Relaxed structures: P-3m1 La2O3(0001) on R-3m Ba3V2O8(0001)

7 cells of La2O3(0001) on 3 of Ba3V2O8(0001), with [1-540] along [10-10]; the film is strained by −4.1% and −4.1% in the plane and +5.1% along its normal. The learned potential PET-MAD placed the film on the substrate, for up to three pairs of terminations. DFT then relaxed up to 6 Å on each side of the interface, with the rest of the substrate held and the rest of the film rigid, and the same atoms of each slab alone.

The interface (27 Ba, 42 La, 135 O and 18 V atoms), relaxed in r2SCAN+rVV10:
222
Lattice="0 9.9606 0 -8.6261 -4.9803 0 0 0 53.76" pbc="T T F"
Ba -5.745 -0.002 7.136
Ba -8.62 4.979 7.136
Ba -2.87 4.979 7.136
O -7.123 -2.504 7.598
O -2.897 0.064 7.585
O -7.234 2.442 7.595
O -1.483 2.442 7.595
O -4.248 2.477 7.598
O -5.773 5.044 7.585
O -0.022 5.044 7.585
O -4.359 7.423 7.595
O -1.373 7.457 7.598
V -2.875 1.658 8.186
V -5.75 6.638 8.186
V 0.001 6.638 8.186
O -5.752 -0.006 9.603
O -2.876 4.974 9.603
O -0.001 9.954 9.603
Ba -8.625 -1.654 9.676
Ba -2.874 -1.654 9.676
Ba -5.75 3.327 9.676
O -8.625 1.642 9.898
O -2.874 1.642 9.898
O -5.749 6.622 9.898
V -5.751 0 11.313
V 0 0 11.313
V -2.876 4.98 11.313
O -7.15 -0.808 11.88
O -4.352 -0.808 11.88
O -1.399 -0.808 11.88
O -5.751 1.616 11.88
O 0 1.615 11.88
O -7.227 4.173 11.88
O -4.274 4.173 11.88
O -1.476 4.173 11.88
O -2.875 6.596 11.88
Ba -5.751 -3.32 12.454
Ba -2.875 1.66 12.454
Ba 0 6.64 12.454
Ba -2.875 -1.66 14.086
Ba -5.751 3.32 14.086
Ba 0 3.32 14.086
O -7.227 -4.173 14.66
O -5.751 -1.615 14.66
O -7.15 0.808 14.66
O -4.352 0.808 14.66
O -1.399 0.808 14.66
O -2.875 3.365 14.66
O -4.274 5.788 14.66
O -1.476 5.788 14.66
O 0 8.345 14.66
V -5.751 0 15.243
V 0 0 15.243
V -2.875 4.98 15.243
O -2.875 -1.66 16.688
O -5.751 3.32 16.688
O 0 3.32 16.688
Ba -5.751 -3.32 16.818
Ba -2.875 1.66 16.818
Ba 0 6.64 16.818
O -5.751 0 16.947
O 0 0 16.947
O -2.875 4.98 16.947
V -2.875 -1.66 18.392
V -5.751 3.32 18.392
V 0 3.32 18.392
O -7.227 -2.468 18.975
O -4.274 -2.468 18.975
O -2.875 -0.045 18.975
O -7.15 2.512 18.975
O -4.352 2.512 18.975
O -1.399 2.512 18.975
O -5.751 4.936 18.975
O 0 4.936 18.975
O -1.476 7.493 18.975
Ba -5.751 0 19.55
Ba 0 0 19.55
Ba -2.875 4.98 19.55
Ba -5.751 -3.32 21.181
Ba -2.875 1.66 21.181
Ba 0 6.64 21.181
O -7.227 -0.852 21.755
O -4.274 -0.852 21.755
O -1.476 -0.852 21.755
O -5.751 1.705 21.755
O 0 1.705 21.755
O -7.15 4.128 21.755
O -4.352 4.128 21.755
O -1.399 4.128 21.755
O -2.875 6.685 21.755
V -8.623 -1.659 22.333
V -2.878 -1.658 22.333
V -5.751 3.317 22.333
O -6.099 -3.468 23.776
O -2.586 1.419 23.778
O -8.574 2.032 23.775
Ba 0 0.001 23.897
Ba -2.877 4.985 23.867
O -2.958 -1.7 24.03
O -8.62 -1.577 24.03
Ba -5.744 0.006 23.97
O -5.679 3.266 24.03
V -2.683 1.604 25.465
V -5.895 6.5 25.464
V -0.048 6.836 25.463
O -2.828 3.242 25.868
O -4.405 5.808 25.874
O -1.392 5.89 25.872
O -5.909 -1.852 26.052
O -4.065 0.789 26.065
O -7.275 1.066 26.057
O -1.24 1.056 26.227
O -7.093 5.53 26.229
O -0.294 8.359 26.225
Ba -5.402 3.176 26.601
Ba -0.045 3.693 26.598
Ba -3.176 8.073 26.599
La -0.003 -0.002 28.064
O -8.287 -2.744 28.892
O -2.113 -0.824 28.892
O -6.864 3.561 28.892
O -3.4 2.887 29.176
O -0.811 5.576 29.177
O -4.433 6.471 29.179
O -5.756 -0.003 29.28
La -6.207 -2.177 29.909
La -3.648 0.695 29.906
La -7.414 1.475 29.907
La -1.302 3.479 30.09
La -4.97 4.359 30.094
La -2.373 7.095 30.092
O -4.01 -1.375 31.499
O -7.819 -0.828 31.499
O -5.44 2.196 31.499
O -2.881 4.977 31.52
O -1.892 1.543 31.571
O -6.352 5.839 31.573
O -0.399 7.552 31.573
La -8.203 -2.867 33.076
La -2.056 -0.69 33.076
La -5.757 -0.004 33.092
La -7.015 3.544 33.077
La -3.312 2.832 33.158
La -0.809 5.676 33.158
La -4.524 6.421 33.159
O -0.007 -0.004 33.817
O -1.232 3.517 33.848
O -4.971 4.278 33.847
O -2.443 7.135 33.847
O -6.182 -2.11 33.863
O -3.721 0.682 33.863
O -7.369 1.417 33.863
O -8.222 -2.85 35.642
O -2.061 -0.716 35.642
O -5.758 -0.004 35.642
O -3.293 2.842 35.642
O -6.99 3.553 35.642
O -0.828 5.688 35.642
O -4.525 6.399 35.642
La -6.168 -2.138 36.371
La -0.007 -0.004 36.371
La -3.704 0.708 36.371
La -7.4 1.419 36.371
La -1.239 3.554 36.371
La -4.936 4.265 36.371
La -2.471 7.111 36.371
O -4.113 -1.426 37.946
O -7.809 -0.715 37.946
O -1.648 1.419 37.946
O -5.345 2.131 37.946
O -2.88 4.977 37.946
O -6.577 5.688 37.946
O -0.416 7.823 37.946
La -8.222 -2.85 39.519
La -2.06 -0.715 39.519
La -5.757 -0.004 39.519
La -3.292 2.842 39.519
La -6.989 3.553 39.519
La -0.828 5.688 39.519
La -4.525 6.399 39.519
O -6.168 -2.138 40.246
O -0.006 -0.004 40.246
O -3.703 0.707 40.246
O -7.4 1.419 40.246
O -1.239 3.553 40.246
O -4.936 4.265 40.246
O -2.471 7.111 40.246
O -8.221 -2.849 42.013
O -2.059 -0.715 42.013
O -5.756 -0.003 42.013
O -3.292 2.842 42.013
O -6.989 3.554 42.013
O -0.827 5.688 42.013
O -4.524 6.4 42.013
La -6.17 -2.139 42.757
La -0.008 -0.005 42.757
La -3.705 0.706 42.757
La -7.402 1.418 42.757
La -1.24 3.552 42.757
La -4.937 4.264 42.757
La -2.473 7.11 42.757
O -4.109 -1.42 44.326
O -7.806 -0.709 44.326
O -1.644 1.426 44.326
O -5.341 2.137 44.326
O -2.877 4.983 44.326
O -6.574 5.694 44.326
O -0.412 7.829 44.326
La -8.223 -2.852 45.921
La -2.062 -0.718 45.921
La -5.758 -0.006 45.921
La -3.294 2.84 45.921
La -6.991 3.551 45.921
La -0.829 5.685 45.921
La -4.526 6.397 45.921
O -6.168 -2.14 46.653
O -3.704 0.706 46.653
O -7.4 1.418 46.653
O -1.239 3.552 46.653
O -4.936 4.264 46.653
O -2.471 7.11 46.653
O -0.007 9.956 46.653

The strained slab of P-3m1 La2O3(0001) alone (42 La and 63 O atoms), relaxed in r2SCAN+rVV10:
105
Lattice="0 9.9606 0 -8.6261 -4.9803 0 0 0 30.72" pbc="T T F"
O -8.223 -2.852 6.66
O -2.062 -0.718 6.66
O -5.758 -0.006 6.662
O -3.294 2.84 6.662
O -6.991 3.551 6.66
O -0.829 5.686 6.662
O -4.526 6.397 6.661
La -6.17 -2.141 7.381
La -3.705 0.705 7.381
La -7.402 1.417 7.381
La -1.24 3.551 7.38
La -4.937 4.262 7.38
La -2.473 7.109 7.38
La -0.008 9.954 7.38
O -4.114 -1.43 8.962
O -7.812 -0.719 8.963
O -1.65 1.415 8.962
O -5.348 2.128 8.962
O -2.883 4.973 8.963
O -6.58 5.685 8.962
O -0.418 7.82 8.962
La -8.224 -2.854 10.535
La -2.062 -0.719 10.535
La -5.759 -0.008 10.535
La -3.295 2.838 10.535
La -6.992 3.55 10.535
La -0.83 5.683 10.535
La -4.527 6.395 10.535
O -6.17 -2.142 11.269
O -3.705 0.704 11.269
O -7.402 1.415 11.269
O -1.241 3.55 11.269
O -4.938 4.261 11.269
O -2.473 7.107 11.269
O -0.008 9.953 11.269
O -8.224 -2.854 13.059
O -2.063 -0.72 13.059
O -5.76 -0.008 13.059
O -3.295 2.838 13.059
O -6.992 3.549 13.059
O -0.831 5.684 13.059
O -4.527 6.395 13.059
La -6.17 -2.142 13.788
La -3.706 0.704 13.788
La -7.403 1.415 13.788
La -1.241 3.55 13.788
La -4.938 4.261 13.788
La -2.473 7.107 13.788
La -0.009 9.953 13.788
O -4.115 -1.43 15.363
O -7.812 -0.719 15.363
O -1.65 1.415 15.363
O -5.347 2.127 15.363
O -2.882 4.973 15.363
O -6.579 5.684 15.363
O -0.418 7.819 15.363
La -8.224 -2.854 16.936
La -2.062 -0.719 16.936
La -5.759 -0.008 16.936
La -3.295 2.838 16.936
La -6.991 3.549 16.936
La -0.83 5.684 16.936
La -4.527 6.395 16.936
O -6.17 -2.142 17.663
O -3.705 0.703 17.663
O -7.402 1.415 17.663
O -1.241 3.549 17.663
O -4.938 4.261 17.663
O -2.473 7.107 17.663
O -0.009 9.953 17.663
O -8.223 -2.853 19.43
O -2.061 -0.719 19.43
O -5.758 -0.007 19.43
O -3.294 2.838 19.43
O -6.991 3.55 19.43
O -0.829 5.684 19.43
O -4.526 6.396 19.43
La -6.172 -2.143 20.174
La -3.707 0.702 20.174
La -7.404 1.414 20.174
La -1.242 3.548 20.174
La -4.939 4.26 20.174
La -2.475 7.106 20.174
La -0.01 9.952 20.174
O -4.111 -1.424 21.744
O -7.808 -0.713 21.744
O -1.647 1.422 21.744
O -5.343 2.133 21.744
O -2.879 4.979 21.744
O -6.576 5.69 21.744
O -0.414 7.825 21.744
La -8.225 -2.856 23.338
La -2.064 -0.722 23.338
La -5.761 -0.01 23.338
La -3.296 2.836 23.338
La -6.993 3.547 23.338
La -0.831 5.681 23.338
La -4.528 6.393 23.338
O -6.17 -2.144 24.07
O -3.706 0.702 24.07
O -7.403 1.414 24.07
O -1.241 3.548 24.07
O -4.938 4.26 24.07
O -2.473 7.106 24.07
O -0.009 9.951 24.07
